Relaxed structures from a DFT study of In on Al's site at the antiphase boundary on (110) in AlAs (F-43m)

They can include metastable forms and reference structures, such as a clean host or a free molecule. Learned potentials proposed many of the starting structures, and made any amorphous part.

A guest at one site (Al107As108In), relaxed in r2SCAN:
216
Lattice="0 11.3577 0 -12.0466 0 0 0 0 36.3408" pbc="T T T"
Al -6.024 3.049 0.895
Al -10.038 3.056 0.9
Al -2.009 3.056 0.9
As -8.027 4.469 0.877
As -4.02 4.469 0.877
As 0 4.473 0.882
Al -10.039 8.738 0.894
Al -6.024 8.745 0.895
Al -2.008 8.738 0.894
As -8.034 10.16 0.885
As -4.014 10.16 0.885
As 0 10.157 0.863
Al -8.033 0.222 2.886
Al -4.014 0.222 2.886
Al 0 0.224 2.858
As -10.039 1.642 2.924
As -6.024 1.637 2.921
As -2.008 1.642 2.924
Al -8.018 5.899 2.867
Al -4.029 5.9 2.867
Al 0 5.899 2.877
As -10.028 7.3 2.901
As -6.024 7.33 2.913
As -2.019 7.3 2.901
As 0 10.09 4.771
Al -10.028 3.104 4.917
Al -6.024 3.082 4.924
Al -2.019 3.105 4.917
As -8.02 4.502 4.868
As -4.027 4.502 4.867
As 0 4.493 4.875
Al -10.029 8.738 4.902
Al -2.018 8.738 4.902
Al -6.023 8.766 4.925
As -8.036 10.166 4.881
As -4.011 10.166 4.882
As -6.024 1.548 6.89
As -9.966 1.612 6.894
As -2.084 1.614 6.893
As -10.04 7.222 6.889
As -6.023 7.231 6.891
As -2.007 7.221 6.889
Al -8.024 0.096 6.984
Al -4.024 0.096 6.984
Al -8.028 5.766 6.981
Al -4.019 5.766 6.981
Al 0 5.762 6.983
In -0.002 0.006 7.057
Al -8.021 4.19 8.976
Al -4.025 4.19 8.976
Al 0 4.179 8.969
Al -8.03 9.861 8.965
Al -4.017 9.861 8.965
As -10.025 2.739 9.072
As -6.023 2.715 9.057
As -2.021 2.739 9.073
As -10.012 8.362 9.073
As -6.024 8.398 9.058
As -2.036 8.36 9.073
Al -0.001 9.752 9.09
Al -10.031 1.186 11.022
Al -6.024 1.182 11.021
Al -2.016 1.186 11.022
Al -10.029 6.841 11.04
Al -2.018 6.84 11.04
Al -6.024 6.872 11.031
As -8.017 5.453 11.086
As -4.031 5.453 11.086
As 0 5.451 11.078
As -8.03 11.132 11.073
As -4.017 11.132 11.073
As 0 11.142 11.104
As -10.038 2.62 13.032
As -6.024 2.613 13.034
As -2.009 2.62 13.032
As -10.039 8.3 13.033
As -6.024 8.308 13.036
As -2.008 8.3 13.033
Al -8.027 4.034 13.072
Al -4.021 4.033 13.072
Al 0 4.035 13.068
Al -8.033 9.72 13.068
Al -4.015 9.72 13.068
Al 0 9.717 13.087
Al -10.039 1.202 15.052
Al -6.024 1.197 15.053
Al -2.009 1.202 15.052
As -8.03 5.461 15.067
As -4.017 5.461 15.067
As 0 5.461 15.065
Al -10.038 6.879 15.052
Al -6.024 6.881 15.051
Al -2.009 6.879 15.052
As -8.033 11.14 15.067
As -4.014 11.14 15.067
As 0 11.142 15.078
As -10.039 2.622 17.066
As -6.024 2.62 17.065
As -2.008 2.622 17.066
Al -8.031 4.041 17.066
Al -4.016 4.041 17.066
Al 0 4.041 17.065
As -10.039 8.298 17.066
As -6.024 8.299 17.065
As -2.008 8.298 17.066
Al -8.032 9.718 17.066
Al -4.015 9.718 17.066
Al 0 9.718 17.072
Al -10.039 1.201 19.08
Al -6.023 1.2 19.08
Al -2.008 1.201 19.08
As -8.031 5.462 19.065
As -4.016 5.462 19.065
As 0 5.461 19.064
Al -10.039 6.879 19.08
Al -6.023 6.88 19.08
Al -2.008 6.879 19.08
As -8.031 11.14 19.064
As -4.016 11.14 19.064
As 0 11.141 19.068
As -10.039 2.622 21.097
As -6.023 2.621 21.097
As -2.008 2.622 21.097
Al -8.031 4.038 21.062
Al -4.016 4.038 21.062
Al 0 4.038 21.062
As -10.039 8.3 21.098
As -6.023 8.301 21.097
As -2.008 8.3 21.098
Al -8.031 9.717 21.062
Al -4.016 9.717 21.062
Al 0 9.717 21.064
Al -10.039 1.18 23.101
Al -6.023 1.179 23.101
Al -2.008 1.18 23.101
As -8.031 5.454 23.052
As -4.016 5.454 23.052
As 0 5.454 23.052
Al -10.039 6.858 23.101
Al -6.023 6.859 23.101
Al -2.008 6.858 23.101
As -8.031 11.133 23.052
As -4.016 11.133 23.052
As 0 11.133 23.053
As -10.039 2.714 25.062
As -6.023 2.714 25.062
As -2.008 2.714 25.062
As -10.039 8.393 25.062
As -6.023 8.393 25.062
As -2.008 8.393 25.062
Al -8.031 4.174 25.154
Al -4.016 4.174 25.154
Al 0 4.174 25.154
Al -8.031 9.852 25.154
Al -4.015 9.852 25.154
Al 0 9.852 25.154
Al -8.031 0.083 27.134
Al -4.015 0.083 27.134
Al 0 0.084 27.132
Al -8.031 5.762 27.134
Al -4.016 5.762 27.134
Al 0 5.762 27.134
As -10.039 1.543 27.226
As -6.023 1.542 27.226
As -2.008 1.543 27.226
As -10.039 7.221 27.225
As -6.023 7.222 27.226
As -2.008 7.221 27.225
Al -10.039 3.077 29.187
Al -6.023 3.077 29.187
Al -2.008 3.077 29.187
As -8.031 4.482 29.235
As -4.016 4.482 29.235
As 0 4.481 29.236
Al -10.039 8.756 29.186
Al -6.023 8.757 29.187
Al -2.008 8.756 29.187
As -8.031 10.161 29.236
As -4.015 10.161 29.236
As 0 10.161 29.232
Al -8.031 0.219 31.228
Al -4.015 0.219 31.228
Al 0 0.22 31.222
As -10.039 1.636 31.191
As -6.023 1.635 31.191
As -2.008 1.636 31.191
Al -8.031 5.898 31.226
Al -4.016 5.898 31.226
Al 0 5.898 31.226
As -10.039 7.313 31.189
As -6.023 7.315 31.191
As -2.008 7.313 31.189
Al -10.039 3.058 33.209
Al -6.023 3.056 33.209
Al -2.008 3.058 33.209
As -8.03 4.475 33.223
As -4.017 4.475 33.223
As 0 4.476 33.224
Al -10.039 8.734 33.207
Al -6.023 8.736 33.209
Al -2.008 8.734 33.207
As -8.032 10.153 33.224
As -4.015 10.153 33.224
As 0 10.152 33.215
Al -8.033 0.217 35.223
Al -4.014 0.217 35.223
Al 0 0.218 35.209
As -10.039 1.639 35.223
As -6.024 1.633 35.22
As -2.008 1.639 35.223
Al -8.03 5.896 35.223
Al -4.017 5.896 35.223
Al 0 5.896 35.224
As -10.038 7.316 35.222
As -6.023 7.319 35.225
As -2.009 7.316 35.222

A guest at one site (Al107As108In), relaxed in r2SCAN:
216
Lattice="0 11.3577 0 -12.0466 0 0 0 0 36.3408" pbc="T T T"
Al -10.04 3.058 0.859
Al -6.024 3.058 0.9
Al -2.008 3.058 0.9
As -8.032 4.478 0.884
As -4.016 4.477 0.886
As -0.001 4.478 0.884
Al -10.04 8.733 0.894
Al -6.01 8.739 0.881
Al -2.023 8.739 0.881
As -8.023 10.139 0.866
As -0.01 10.139 0.866
As -4.016 10.17 0.876
As -10.04 1.563 2.8
Al -8.017 0.196 2.864
Al -4.016 0.223 2.885
Al -0.015 0.196 2.864
As -6.027 1.638 2.921
As -2.006 1.638 2.921
Al -8.015 5.928 2.865
Al -4.016 5.905 2.882
Al -0.018 5.928 2.865
As -10.04 7.32 2.92
As -6.011 7.34 2.909
As -2.022 7.34 2.909
In -10.04 3.066 4.943
Al -6.004 3.082 4.926
Al -2.029 3.082 4.926
As -4.017 4.494 4.879
As -7.924 4.573 4.881
As -0.11 4.573 4.88
Al -10.039 8.758 4.93
Al -6.023 8.762 4.932
Al -2.009 8.762 4.932
As -12.045 10.167 4.88
As -8.034 10.167 4.88
As -4.016 10.169 4.883
As -6.024 1.549 6.894
As -2.009 1.549 6.894
As -10.039 7.226 6.897
As -6.016 7.239 6.912
As -2.015 7.239 6.912
Al -7.999 0.051 7.007
Al -4.017 0.088 6.988
Al -0.035 0.051 7.007
As -10.04 1.449 7.016
Al -8.018 5.783 7.006
Al -4.016 5.766 6.989
Al -0.013 5.783 7.006
Al -12.045 4.17 8.974
Al -8.033 4.171 8.974
Al -4.016 4.174 8.97
Al -8.014 9.834 8.988
Al -0.02 9.834 8.988
Al -4.017 9.866 8.981
As -10.039 2.71 9.111
As -6.024 2.714 9.062
As -2.008 2.714 9.062
As -10.04 8.395 9.064
As -6.006 8.389 9.084
As -2.028 8.389 9.084
Al -6.026 1.183 11.029
Al -2.006 1.182 11.029
Al -6.018 6.85 11.036
Al -2.015 6.85 11.036
Al -10.04 6.859 11.026
Al -10.039 1.179 11.06
As -4.016 5.441 11.081
As -8.032 5.453 11.077
As -0.001 5.453 11.077
As -8.031 11.132 11.08
As -4.016 11.141 11.083
As -0.001 11.132 11.08
As -6.027 2.621 13.035
As -2.006 2.621 13.035
As -10.039 8.3 13.032
As -6.022 8.299 13.035
As -2.01 8.299 13.035
As -10.04 2.624 13.054
Al -8.032 4.04 13.072
Al -4.016 4.032 13.073
Al -0.001 4.04 13.072
Al -8.031 9.716 13.07
Al -4.016 9.718 13.07
Al -0.002 9.716 13.07
Al -10.039 1.199 15.064
Al -6.025 1.199 15.052
Al -2.007 1.199 15.052
As -8.031 5.464 15.068
As -4.016 5.461 15.067
As -0.001 5.464 15.068
Al -10.039 6.881 15.051
Al -6.023 6.88 15.054
Al -2.01 6.88 15.054
As -8.032 11.138 15.069
As -4.016 11.141 15.067
As 0 11.138 15.069
As -10.039 2.622 17.072
As -6.024 2.621 17.065
As -2.008 2.621 17.065
Al -8.031 4.041 17.066
Al -4.016 4.04 17.066
Al -0.001 4.041 17.066
As -10.039 8.299 17.066
As -6.023 8.3 17.067
As -2.009 8.3 17.067
Al -8.031 9.718 17.067
Al -4.016 9.72 17.066
Al -0.001 9.718 17.067
Al -10.039 1.201 19.083
Al -6.024 1.201 19.079
Al -2.008 1.201 19.079
As -8.031 5.462 19.065
As -4.016 5.461 19.064
As -0.001 5.462 19.065
Al -10.039 6.879 19.079
Al -6.023 6.88 19.08
Al -2.009 6.88 19.08
As -8.032 11.141 19.065
As -4.016 11.142 19.064
As -0.001 11.141 19.065
As -10.039 2.623 21.099
As -6.024 2.622 21.097
As -2.008 2.622 21.097
Al -8.031 4.039 21.061
Al -4.016 4.038 21.061
Al -0.001 4.039 21.061
As -10.039 8.301 21.097
As -6.023 8.301 21.097
As -2.009 8.301 21.097
Al -8.031 9.717 21.061
Al -4.016 9.718 21.061
Al -0.001 9.717 21.061
Al -10.039 1.179 23.1
Al -6.024 1.18 23.1
Al -2.008 1.18 23.1
As -8.031 5.455 23.051
As -4.016 5.454 23.051
As -0.001 5.455 23.051
Al -10.039 6.859 23.1
Al -6.024 6.859 23.1
Al -2.009 6.859 23.1
As -8.032 11.133 23.051
As -4.016 11.133 23.051
As -0.001 11.133 23.051
As -10.039 2.715 25.059
As -6.024 2.714 25.061
As -2.008 2.714 25.061
As -10.039 8.393 25.061
As -6.024 8.393 25.061
As -2.009 8.393 25.061
Al -8.032 4.174 25.152
Al -4.016 4.173 25.153
Al -0.001 4.174 25.152
Al -8.031 9.852 25.152
Al -4.016 9.853 25.153
Al -0.001 9.852 25.152
Al -8.032 0.084 27.131
Al -4.016 0.084 27.132
Al -0.001 0.084 27.131
Al -8.031 5.762 27.132
Al -4.016 5.762 27.132
Al -0.001 5.762 27.132
As -10.039 1.543 27.221
As -6.024 1.543 27.224
As -2.008 1.543 27.224
As -10.039 7.221 27.224
As -6.023 7.221 27.223
As -2.009 7.221 27.223
Al -10.039 3.078 29.179
Al -6.024 3.077 29.185
Al -2.008 3.077 29.185
As -8.031 4.482 29.233
As -4.016 4.481 29.234
As -0.001 4.482 29.233
Al -10.039 8.756 29.184
Al -6.023 8.756 29.184
Al -2.009 8.756 29.184
As -8.031 10.159 29.232
As -4.016 10.161 29.233
As -0.001 10.159 29.232
Al -8.031 0.217 31.222
Al -4.016 0.219 31.224
Al -0.001 0.217 31.222
As -10.039 1.633 31.177
As -6.025 1.634 31.188
As -2.008 1.634 31.188
Al -8.031 5.899 31.223
Al -4.016 5.897 31.224
Al -0.001 5.899 31.223
As -10.039 7.315 31.188
As -6.023 7.314 31.187
As -2.01 7.314 31.187
Al -10.04 3.057 33.188
Al -6.026 3.056 33.205
Al -2.006 3.056 33.205
As -8.032 4.476 33.219
As -4.016 4.47 33.219
As 0 4.476 33.219
Al -10.039 8.735 33.207
Al -6.022 8.735 33.205
Al -2.01 8.735 33.205
As -8.031 10.152 33.219
As -4.016 10.155 33.223
As -0.002 10.152 33.219
Al -8.031 0.217 35.217
Al -4.016 0.227 35.217
Al -0.002 0.217 35.217
As -10.04 1.636 35.193
As -6.026 1.642 35.222
As -2.006 1.642 35.222
Al -8.031 5.895 35.221
Al -4.016 5.888 35.219
Al -0.002 5.895 35.221
As -10.04 7.313 35.221
As -6.019 7.31 35.216
As -2.013 7.31 35.216

A guest at one site (Al107As108In), relaxed in r2SCAN:
216
Lattice="0 11.3577 0 -12.0466 0 0 0 0 36.3408" pbc="T T T"
As 0 10.065 0.765
Al -10.022 3.083 0.886
Al -6.023 3.059 0.9
Al -2.025 3.083 0.886
As -8.017 4.496 0.876
As -4.03 4.496 0.876
As 0 4.478 0.886
Al -10.021 8.706 0.879
Al -6.023 8.74 0.899
Al -2.026 8.706 0.879
As -8.034 10.155 0.886
As -4.012 10.155 0.886
Al -8.012 0.22 2.888
Al -4.035 0.22 2.888
In 0 0.209 2.884
As -6.023 1.643 2.925
As -9.932 1.722 2.926
As -2.115 1.722 2.926
Al -8.028 5.905 2.886
Al -4.019 5.905 2.886
Al 0 5.899 2.887
As -10.039 7.317 2.922
As -6.023 7.326 2.923
As -2.008 7.317 2.922
Al -6.023 3.082 4.935
As -8.016 4.508 4.894
As -4.031 4.508 4.894
As 0 4.486 4.883
Al -6.023 8.763 4.933
As -8.035 10.163 4.883
As -4.011 10.163 4.883
Al -10.02 3.107 4.951
Al -2.027 3.107 4.951
Al -10.021 8.726 4.953
Al -2.025 8.726 4.953
As 0 10.078 5.009
As -6.023 1.543 6.896
As -10.036 1.551 6.899
As -2.01 1.551 6.899
As -10.027 7.201 6.917
As -6.023 7.239 6.907
As -2.02 7.201 6.917
Al -8.032 0.084 6.988
Al -4.014 0.084 6.988
Al 0 0.098 7.033
Al -8.011 5.762 7.007
Al -4.035 5.762 7.007
Al 0 5.756 6.993
Al -8.023 4.167 8.979
Al -4.024 4.167 8.979
Al 0 4.172 8.975
Al -8.033 9.858 8.974
Al -4.013 9.858 8.974
Al 0 9.858 8.997
As -10.036 2.716 9.067
As -6.023 2.701 9.069
As -2.01 2.715 9.067
As -10.039 8.394 9.068
As -6.023 8.404 9.072
As -2.008 8.395 9.068
Al -10.039 1.181 11.031
Al -6.023 1.173 11.031
Al -2.008 1.181 11.031
Al -10.038 6.86 11.029
Al -6.023 6.862 11.028
Al -2.008 6.86 11.029
As -8.03 5.455 11.076
As -4.017 5.455 11.076
As 0 5.456 11.075
As -8.034 11.132 11.078
As -4.013 11.132 11.078
As 0 11.135 11.096
As -10.039 2.625 13.033
As -6.023 2.622 13.031
As -2.008 2.625 13.033
As -10.039 8.299 13.034
As -6.023 8.302 13.033
As -2.008 8.3 13.034
Al -8.03 4.04 13.068
Al -4.016 4.04 13.068
Al 0 4.041 13.067
Al -8.032 9.716 13.069
Al -4.014 9.716 13.069
Al 0 9.716 13.08
Al -6.023 1.202 15.049
Al -10.039 1.202 15.05
Al -2.008 1.202 15.05
As -8.03 5.462 15.066
As -4.016 5.462 15.066
As 0 5.462 15.065
Al -10.038 6.879 15.051
Al -6.023 6.881 15.05
Al -2.008 6.879 15.051
As -8.031 11.142 15.065
As -4.015 11.142 15.065
As 0 11.143 15.071
As -10.039 2.622 17.064
As -6.023 2.621 17.063
As -2.008 2.622 17.064
Al -8.031 4.041 17.064
Al -4.016 4.041 17.064
Al 0 4.041 17.064
As -10.039 8.3 17.064
As -6.023 8.301 17.064
As -2.008 8.3 17.064
Al -8.031 9.721 17.063
Al -4.015 9.721 17.063
Al 0 9.72 17.067
Al -10.039 1.201 19.077
Al -6.023 1.201 19.077
Al -2.008 1.201 19.077
As -8.031 5.462 19.062
As -4.016 5.462 19.062
As 0 5.462 19.062
Al -10.039 6.88 19.077
Al -6.023 6.88 19.077
Al -2.008 6.88 19.077
As -8.031 11.141 19.062
As -4.015 11.141 19.062
As 0 11.142 19.064
As -10.039 2.623 21.095
As -6.023 2.622 21.095
As -2.008 2.623 21.095
Al -8.031 4.038 21.059
Al -4.016 4.038 21.059
Al 0 4.038 21.059
As -10.039 8.301 21.095
As -6.023 8.301 21.095
As -2.008 8.301 21.095
Al -8.031 9.717 21.059
Al -4.015 9.717 21.059
Al 0 9.717 21.059
As -8.031 5.454 23.049
As -4.016 5.454 23.049
As 0 5.454 23.049
As -8.031 11.133 23.049
As -4.015 11.133 23.049
As 0 11.133 23.047
Al -10.039 1.18 23.097
Al -6.023 1.179 23.098
Al -2.008 1.18 23.097
Al -10.039 6.858 23.097
Al -6.023 6.859 23.098
Al -2.008 6.858 23.097
As -10.038 2.714 25.058
As -6.023 2.713 25.059
As -2.008 2.714 25.058
Al -8.03 4.172 25.15
Al -4.016 4.172 25.15
As -10.039 8.392 25.058
As -6.023 8.393 25.059
As -2.008 8.392 25.058
Al 0 9.852 25.147
Al 0 4.172 25.15
Al -8.031 9.852 25.151
Al -4.015 9.852 25.151
Al -8.032 0.082 27.131
Al -4.015 0.082 27.131
Al 0 0.084 27.124
Al -8.03 5.761 27.129
Al -4.016 5.761 27.129
Al 0 5.761 27.13
As -10.039 1.542 27.222
As -6.023 1.541 27.222
As -2.008 1.542 27.222
As -10.038 7.219 27.22
As -6.023 7.221 27.222
As -2.008 7.219 27.22
Al -10.038 3.077 29.183
Al -6.023 3.075 29.183
Al -2.008 3.077 29.183
As -8.03 4.481 29.23
As -4.017 4.481 29.23
As 0 4.481 29.232
Al -10.039 8.753 29.181
Al -6.023 8.754 29.183
Al -2.008 8.753 29.181
As -8.032 10.158 29.232
As -4.015 10.158 29.232
As 0 10.157 29.22
Al -8.033 0.217 31.222
Al -4.013 0.217 31.222
Al 0 0.218 31.206
As -10.039 1.635 31.185
As -6.023 1.629 31.184
As -2.007 1.635 31.185
Al -8.03 5.895 31.222
Al -4.017 5.895 31.222
Al 0 5.895 31.224
As -10.038 7.311 31.185
As -6.023 7.314 31.188
As -2.009 7.311 31.185
Al -6.023 3.046 33.203
Al -10.038 3.053 33.207
Al -2.008 3.053 33.207
As -8.027 4.466 33.216
As -4.02 4.466 33.216
As 0 4.469 33.221
Al -10.038 8.733 33.201
Al -6.023 8.743 33.202
Al -2.009 8.733 33.201
As -8.033 10.156 33.222
As -4.013 10.156 33.222
As 0 10.151 33.195
Al -8.032 0.216 35.225
Al -4.015 0.216 35.225
Al 0 0.215 35.189
As -10.039 1.638 35.227
As -6.023 1.636 35.227
As -2.007 1.638 35.227
Al -8.017 5.895 35.207
Al -4.03 5.895 35.207
Al 0 5.89 35.22
As -10.029 7.297 35.205
As -6.023 7.329 35.216
As -2.018 7.297 35.205

A guest at one site (Al107As108In), relaxed in r2SCAN:
216
Lattice="0 11.3577 0 -12.0466 0 0 0 0 36.3408" pbc="T T T"
In -10.039 3.051 0.913
Al -6.004 3.058 0.905
Al -2.028 3.057 0.905
As -4.016 4.482 0.889
As -7.923 4.563 0.89
As -0.109 4.562 0.89
Al -10.039 8.737 0.905
Al -6.021 8.742 0.905
Al -2.011 8.742 0.905
As -8.032 10.157 0.89
As -4.016 10.164 0.89
As 0 10.157 0.89
Al -8.013 0.19 2.914
Al -4.016 0.224 2.893
Al -0.019 0.19 2.914
As -6.027 1.638 2.927
As -2.005 1.638 2.927
Al -8.013 5.927 2.908
Al -4.016 5.902 2.892
Al -0.018 5.927 2.908
As -10.039 7.32 2.927
As -6.009 7.337 2.938
As -2.023 7.337 2.938
As -10.039 1.549 3.055
Al -6.024 3.079 4.934
Al -2.008 3.079 4.934
As -8.031 4.486 4.883
As -4.016 4.484 4.884
As -0.001 4.486 4.883
Al -10.039 8.751 4.94
As -8.021 10.142 4.907
As -0.012 10.142 4.907
As -4.016 10.176 4.895
Al -10.039 3.082 4.97
Al -6.009 8.755 4.953
Al -2.024 8.755 4.953
As -10.039 1.548 6.922
As -6.025 1.547 6.9
As -2.007 1.547 6.9
As -10.039 7.217 6.901
As -6.019 7.214 6.907
As -2.013 7.214 6.907
Al -8.03 0.086 6.996
Al -4.016 0.092 6.997
Al -0.001 0.086 6.996
Al -8.031 5.758 6.992
Al -4.016 5.752 6.995
Al -0.001 5.758 6.992
Al -8.033 4.173 8.976
Al -4.016 4.168 8.976
Al 0.001 4.173 8.976
Al -8.031 9.852 8.974
Al -4.016 9.854 8.973
Al -0.001 9.852 8.974
As -10.039 2.715 9.084
As -6.026 2.714 9.067
As -2.006 2.714 9.067
As -10.039 8.393 9.063
As -6.023 8.392 9.066
As -2.009 8.392 9.066
Al -10.039 1.178 11.037
Al -6.025 1.178 11.027
Al -2.007 1.178 11.027
Al -10.039 6.86 11.027
Al -6.023 6.859 11.028
Al -2.009 6.859 11.028
As -8.031 5.456 11.076
As -4.016 5.454 11.075
As -0.001 5.456 11.076
As -8.032 11.131 11.077
As -4.016 11.133 11.076
As 0 11.131 11.077
As -10.039 2.623 13.036
As -6.024 2.622 13.03
As -2.008 2.622 13.03
As -10.039 8.301 13.031
As -6.023 8.301 13.032
As -2.009 8.301 13.032
Al -8.031 4.039 13.067
Al -4.016 4.038 13.066
Al -0.001 4.039 13.067
Al -8.031 9.716 13.068
Al -4.016 9.718 13.067
Al -0.001 9.716 13.068
Al -6.024 1.201 15.048
Al -2.008 1.201 15.048
Al -10.039 6.88 15.049
Al -6.023 6.88 15.049
Al -2.009 6.88 15.049
Al -10.039 1.201 15.051
As -8.031 5.462 15.064
As -4.016 5.461 15.063
As -0.001 5.462 15.064
As -8.031 11.141 15.064
As -4.016 11.142 15.063
As 0 11.141 15.064
As -10.039 2.621 17.063
As -6.024 2.621 17.062
As -2.008 2.621 17.062
Al -8.031 4.041 17.062
Al -4.016 4.041 17.062
Al -0.001 4.041 17.062
As -10.039 8.3 17.062
As -6.023 8.3 17.062
As -2.009 8.3 17.062
Al -8.031 9.72 17.062
Al -4.016 9.72 17.062
Al -0.001 9.72 17.062
Al -10.039 1.201 19.076
Al -6.024 1.201 19.076
Al -2.008 1.201 19.076
As -8.031 5.463 19.06
As -4.016 5.462 19.06
As -0.001 5.463 19.06
Al -10.039 6.88 19.076
Al -6.023 6.88 19.076
Al -2.008 6.88 19.076
As -8.031 11.141 19.061
As -4.016 11.141 19.06
As 0 11.141 19.06
As -10.039 2.623 21.092
As -6.024 2.622 21.093
As -2.008 2.622 21.093
Al -8.031 4.039 21.057
Al -4.016 4.038 21.057
Al -0.001 4.039 21.057
As -10.039 8.301 21.093
As -6.023 8.301 21.093
As -2.009 8.301 21.093
Al -8.031 9.717 21.057
Al -4.016 9.718 21.057
Al -0.001 9.717 21.057
As -8.031 5.455 23.047
As -4.016 5.454 23.048
As -0.001 5.455 23.047
As -8.031 11.133 23.047
As -4.016 11.134 23.048
As -0.001 11.133 23.047
Al -10.039 1.179 23.093
Al -6.024 1.18 23.097
Al -2.008 1.18 23.096
Al -10.039 6.859 23.096
Al -6.023 6.859 23.096
Al -2.009 6.859 23.096
As -10.039 2.715 25.052
As -6.024 2.714 25.058
As -2.008 2.714 25.058
Al -8.032 4.174 25.149
Al -4.016 4.173 25.15
Al 0 4.174 25.149
As -10.039 8.393 25.057
As -6.023 8.393 25.057
As -2.009 8.393 25.057
Al -8.031 9.852 25.148
Al -4.016 9.853 25.149
Al -0.001 9.852 25.148
Al -8.031 0.082 27.128
Al -4.016 0.083 27.129
Al -0.001 0.082 27.128
Al -8.031 5.763 27.129
Al -4.016 5.761 27.129
Al -0.001 5.763 27.129
As -10.039 1.543 27.213
As -6.024 1.542 27.221
As -2.008 1.542 27.221
As -10.039 7.222 27.221
As -6.023 7.222 27.22
As -2.009 7.222 27.22
Al -10.039 3.079 29.167
Al -6.026 3.077 29.181
Al -2.006 3.077 29.181
As -8.032 4.483 29.23
As -4.016 4.477 29.229
As 0 4.483 29.23
Al -10.039 8.756 29.184
Al -6.022 8.755 29.181
Al -2.01 8.755 29.181
As -8.03 10.159 29.23
As -4.016 10.163 29.233
As -0.002 10.159 29.23
Al -8.03 0.219 31.219
Al -4.016 0.228 31.219
Al -0.001 0.219 31.219
As -10.039 1.634 31.162
As -6.026 1.64 31.189
As -2.006 1.64 31.189
Al -8.031 5.896 31.223
Al -4.016 5.889 31.221
Al -0.001 5.896 31.223
As -10.039 7.312 31.187
As -6.019 7.308 31.182
As -2.013 7.308 31.182
Al -10.039 3.057 33.174
Al -6.024 3.058 33.211
Al -2.008 3.058 33.211
As -8.032 4.477 33.225
As -4.016 4.475 33.227
As 0 4.477 33.225
Al -10.039 8.732 33.205
Al -6.01 8.737 33.192
Al -2.022 8.737 33.192
As -8.022 10.138 33.207
As -0.01 10.137 33.207
As -4.016 10.169 33.217
As -10.039 1.557 35.112
Al -8.015 0.191 35.208
Al -4.016 0.222 35.226
Al -0.017 0.19 35.208
As -6.027 1.639 35.228
As -2.005 1.639 35.228
Al -8.014 5.924 35.209
Al -4.016 5.9 35.225
Al -0.017 5.923 35.209
As -10.039 7.321 35.226
As -6.01 7.339 35.216
As -2.022 7.338 35.216
